Relaxed point defects in La3SnO6 (R-3)

Each is one defect in a periodic cell, named by the atoms that it adds and removes. Nearby atoms may have rearranged, and its site needn't be the most stable one. Unless it was free, the lattice is the bulk crystal's, which may come from another functional.

One interstitial Cd atom (CdLa18O36Sn6, charge +2), relaxed in r2SCAN:
61
Lattice="5.1497 -8.9196 0 -5.1497 -8.9196 0 0 0 -11.4401" pbc="T T T"
Sn -5.132 -8.925 -11.338
O -0.727 -9.724 -10.713
O 1.731 -12.354 -10.576
O -1.3 -13.578 -10.464
O 3.424 -8.587 -10.213
La 0.97 -8.203 -10.038
O -4.074 -7.65 -10.047
La -2.555 -5.733 -9.954
La 1.447 -3.957 -9.959
O 0.464 -1.521 -9.957
Sn -0.027 -12.212 -9.376
La 3.236 -10.985 -9.378
La -2.368 -9.323 -9.189
La -1.01 -15.53 -9.046
O -0.695 -4.453 -8.989
O -0.991 -7.284 -8.877
O 1.691 -6.148 -8.857
O 1.462 -9.829 -8.477
O 0.807 -14.035 -8.443
O -2.912 -11.534 -8.257
Sn 0.005 -5.939 -7.595
Cd 0.448 -1.414 -7.592
O 3.561 -11.051 -7.066
O -2.487 -9.259 -6.863
O -0.843 -15.691 -6.678
O 0.691 -7.493 -6.286
O -1.677 -5.725 -6.332
O 1.024 -4.643 -6.298
La 1.617 -9.865 -6.218
La 1.046 -14.191 -6.118
La -2.378 -11.519 -5.994
Sn -0.103 -17.43 -5.7
La -1.484 -7.984 -5.303
La -0.932 -3.557 -5.266
La 2.508 -6.194 -5.232
O -0.956 -13.233 -5.053
O 1.708 -12.133 -5.079
O -0.473 -10.288 -4.998
O 3.235 -8.615 -4.683
O -3.943 -7.307 -4.678
O 0.93 -2.11 -4.672
Sn 0.097 -11.898 -3.778
O -1.482 -7.798 -2.965
O -0.921 -3.553 -2.986
O 2.391 -6.348 -2.935
O 0.695 -13.511 -2.556
O -1.617 -11.706 -2.562
O 1.136 -10.574 -2.5
La 2.729 -8.627 -2.288
La -3.552 -6.948 -2.261
La 0.963 -2.387 -2.323
Sn 0.114 -6.099 -2.073
La 2.548 -12.308 -1.488
La -0.943 -9.572 -1.541
La -1.512 -13.917 -1.445
O -0.567 -16.3 -1.21
O -3.465 -9.23 -1.131
O 4.073 -10.302 -1.044
O 0.822 -7.851 -1.013
O 1.437 -4.254 -0.872
O -2.159 -5.683 -0.812

One interstitial Cd atom (CdLa18O36Sn6), loosely relaxed in r2SCAN:
61
Lattice="5.1497 -8.9196 0 -5.1497 -8.9196 0 0 0 -11.4401" pbc="T T T"
Sn -5.147 -8.913 -11.345
O -1.382 -13.444 -10.669
O -0.618 -9.939 -10.659
O 1.941 -12.278 -10.616
O 3.507 -8.618 -10.061
O 0.567 -1.582 -10.101
La 1.025 -8.262 -10.02
O -4.066 -7.653 -10.043
La -2.5 -5.7 -10.013
La 1.492 -3.929 -10.026
Sn 0.094 -11.889 -9.455
La -0.969 -15.316 -9.252
La -2.48 -9.376 -9.256
La 3.495 -11.016 -9.239
O -0.977 -7.304 -8.991
O 1.665 -6.135 -8.976
O -0.68 -4.429 -8.99
O 0.957 -14.086 -8.55
O 1.453 -10.015 -8.556
O -2.524 -11.609 -8.505
Sn 0.003 -5.953 -7.676
Cd -5.118 -8.895 -7.125
O -0.943 -15.572 -6.967
O 3.684 -10.867 -6.963
O -2.708 -9.217 -6.971
O 0.638 -7.523 -6.429
O -1.67 -5.71 -6.43
O 1.034 -4.64 -6.398
La 0.955 -14.26 -6.224
La -2.537 -11.534 -6.221
La 1.588 -9.889 -6.222
La -1.565 -7.97 -5.355
La 2.539 -6.296 -5.351
La -0.968 -3.578 -5.344
O -1.052 -13.205 -5.128
O 1.658 -12.151 -5.142
O -0.592 -10.332 -5.142
O 2.84 -8.65 -4.653
O -3.755 -7.04 -4.66
O 0.919 -2.14 -4.653
Sn -5.146 -8.915 -4.501
Sn 0.002 -11.891 -3.875
O -1.667 -8.035 -3.05
O 2.561 -6.343 -3.027
O -0.973 -3.456 -3.038
O 0.657 -13.452 -2.577
O -1.68 -11.669 -2.575
O 1.038 -10.544 -2.574
La 2.657 -8.55 -2.306
La -3.562 -6.949 -2.309
La 0.917 -2.34 -2.308
Sn 0.033 -5.944 -2.096
La -1.518 -13.9 -1.54
La 2.497 -12.211 -1.527
La -0.975 -9.575 -1.532
O -0.587 -16.198 -1.056
O 4.017 -10.245 -1.049
O -3.429 -9.223 -1.048
O 0.733 -7.748 -0.976
O -1.966 -5.645 -0.956
O 1.204 -4.421 -1.002

One interstitial Cd atom (CdLa18O36Sn6, charge -2), relaxed in r2SCAN:
61
Lattice="5.1497 -8.9196 0 -5.1497 -8.9196 0 0 0 -11.4401" pbc="T T T"
O -1.242 -13.383 -10.571
O 1.904 -12.221 -10.566
O -0.665 -10.071 -10.568
O 3.401 -8.594 -10.388
O -3.996 -7.571 -10.376
O 0.593 -1.675 -10.388
La 0.999 -8.263 -10.035
La -2.499 -5.653 -10.034
La 1.511 -3.928 -10.033
Sn 0.02 -11.889 -9.438
La -0.92 -15.469 -9.181
La 3.565 -10.902 -9.174
La -2.635 -9.31 -9.178
O -1.014 -7.279 -9.013
O 1.666 -6.163 -9.007
O -0.643 -4.402 -9.011
O 0.994 -14.281 -8.525
O -2.599 -11.554 -8.508
O 1.577 -9.847 -8.526
Sn 0.003 -5.948 -7.699
Cd -0.001 -0.002 -7.231
O -1.028 -15.36 -6.896
O 3.521 -11.058 -6.893
O -2.478 -9.257 -6.896
O 0.634 -7.499 -6.439
O -1.658 -5.716 -6.442
O 1.029 -4.631 -6.429
La 0.934 -14.238 -6.212
La -2.501 -11.524 -6.208
La 1.567 -9.917 -6.211
La -1.514 -7.948 -5.316
La 2.499 -6.265 -5.318
La -0.976 -3.634 -5.313
O -1.066 -13.179 -5.038
O 1.646 -12.177 -5.035
O -0.577 -10.329 -5.035
Sn -5.143 -8.919 -4.553
O 2.757 -8.639 -4.636
O -3.698 -6.986 -4.636
O 0.944 -2.217 -4.634
Sn 0 -11.895 -3.802
O -1.591 -7.998 -2.994
O 2.558 -6.302 -2.993
O -0.979 -3.539 -2.994
O 0.648 -13.452 -2.492
O -1.678 -11.677 -2.496
O 1.027 -10.554 -2.489
La 2.653 -8.531 -2.314
La -3.556 -6.953 -2.313
La 0.908 -2.36 -2.309
Sn 0.01 -5.953 -2.094
La -1.512 -13.916 -1.485
La 2.505 -12.196 -1.483
La -0.996 -9.58 -1.484
O -0.584 -16.198 -1.197
O 4.022 -10.248 -1.199
O -3.43 -9.233 -1.19
O 0.674 -7.76 -0.972
O -1.913 -5.619 -0.967
O 1.235 -4.461 -0.971
Sn -5.149 -8.919 -0.032

One interstitial Cd atom (CdLa18O36Sn6, charge -1, atomic moments summing to 0.5 μB), loosely relaxed in r2SCAN:
61
Lattice="5.1497 -8.9196 0 -5.1497 -8.9196 0 0 0 -11.4401" pbc="T T T"
O -1.305 -13.441 -10.606
O 1.926 -12.213 -10.569
O -0.666 -10.016 -10.59
O 3.442 -8.603 -10.279
O -4.019 -7.596 -10.276
O 0.586 -1.64 -10.314
La 1.007 -8.269 -10.027
La -2.494 -5.671 -10.026
La 1.513 -3.936 -10.033
Sn 0.085 -11.867 -9.428
La -0.936 -15.396 -9.21
La 3.558 -10.949 -9.185
La -2.576 -9.341 -9.201
O -1.002 -7.288 -9.005
O 1.668 -6.16 -8.99
O -0.65 -4.409 -9.002
O 0.981 -14.186 -8.539
O -2.626 -11.564 -8.486
O 1.517 -9.947 -8.549
Sn 0.005 -5.952 -7.691
Cd -5.129 -8.901 -7.179
O -0.99 -15.419 -6.911
O 3.564 -11.003 -6.898
O -2.541 -9.246 -6.906
O 0.643 -7.517 -6.445
O -1.663 -5.72 -6.445
O 1.029 -4.642 -6.409
La 0.943 -14.236 -6.215
La -2.511 -11.53 -6.205
La 1.567 -9.916 -6.212
La -1.518 -7.956 -5.332
La 2.515 -6.272 -5.336
La -0.98 -3.628 -5.322
O -1.061 -13.19 -5.058
O 1.649 -12.17 -5.061
O -0.577 -10.333 -5.064
O 2.815 -8.652 -4.659
O -3.732 -7.023 -4.659
O 0.918 -2.16 -4.653
Sn -5.143 -8.919 -4.525
Sn -0.001 -11.895 -3.819
O -1.617 -8.011 -3.017
O 2.539 -6.319 -3.008
O -0.975 -3.513 -3.009
O 0.65 -13.45 -2.515
O -1.681 -11.67 -2.518
O 1.031 -10.553 -2.511
La 2.637 -8.539 -2.314
La -3.549 -6.938 -2.312
La 0.916 -2.361 -2.305
Sn 0.028 -5.948 -2.088
La -1.517 -13.914 -1.505
La 2.507 -12.203 -1.496
La -0.992 -9.574 -1.499
O -0.584 -16.207 -1.183
O 4.024 -10.234 -1.18
O -3.442 -9.223 -1.175
O 0.701 -7.766 -0.962
O -1.946 -5.624 -0.956
O 1.226 -4.435 -0.983
Sn 0.001 -17.833 -0.003

One interstitial Cd atom (CdLa18O36Sn6, charge +1, atomic moments summing to 0.7 μB), loosely relaxed in r2SCAN:
61
Lattice="5.1497 -8.9196 0 -5.1497 -8.9196 0 0 0 -11.4401" pbc="T T T"
Sn 0.003 -17.832 -11.382
O -1.376 -13.463 -10.667
O -0.638 -9.932 -10.652
O 1.96 -12.27 -10.613
O 0.58 -1.59 -10.158
O 3.488 -8.619 -10.126
O -4.058 -7.629 -10.121
La 1.006 -8.261 -10.005
La -2.495 -5.677 -9.998
La 1.507 -3.934 -10.011
Sn 0.092 -11.887 -9.466
La -0.959 -15.347 -9.272
La 3.516 -10.988 -9.267
La -2.513 -9.361 -9.271
O -0.992 -7.307 -8.936
O 1.677 -6.142 -8.927
O -0.674 -4.409 -8.94
O 0.934 -14.111 -8.534
O -2.511 -11.577 -8.496
O 1.48 -10.019 -8.543
Sn 0.002 -5.949 -7.642
O -0.868 -15.783 -6.962
O 3.822 -10.69 -6.965
O -2.928 -9.18 -6.961
Cd -5.136 -8.909 -7.046
O 0.633 -7.519 -6.38
O -1.667 -5.707 -6.379
O 1.036 -4.637 -6.354
La 0.983 -14.278 -6.223
La -2.564 -11.55 -6.219
La 1.586 -9.857 -6.225
La -1.591 -7.992 -5.353
La 2.567 -6.311 -5.349
La -0.972 -3.543 -5.343
O -1.038 -13.228 -5.183
O 1.669 -12.127 -5.198
O -0.619 -10.337 -5.201
O 2.913 -8.662 -4.661
O -3.801 -7.101 -4.663
O 0.893 -2.069 -4.658
Sn -5.141 -8.915 -4.337
Sn 0.001 -11.892 -3.912
O -1.642 -8.007 -3.06
O -0.959 -3.492 -3.051
O 2.525 -6.342 -3.04
O 0.665 -13.453 -2.622
O -1.686 -11.678 -2.619
O 1.032 -10.541 -2.616
La 2.618 -8.536 -2.283
La -3.526 -6.922 -2.28
La 0.921 -2.384 -2.279
Sn 0.041 -5.948 -2.067
La -1.515 -13.906 -1.55
La 2.499 -12.21 -1.536
La -0.98 -9.576 -1.541
O -0.588 -16.199 -1.1
O 4.012 -10.25 -1.081
O -3.429 -9.23 -1.088
O 0.726 -7.767 -0.963
O 1.222 -4.424 -0.986
O -1.976 -5.631 -0.941
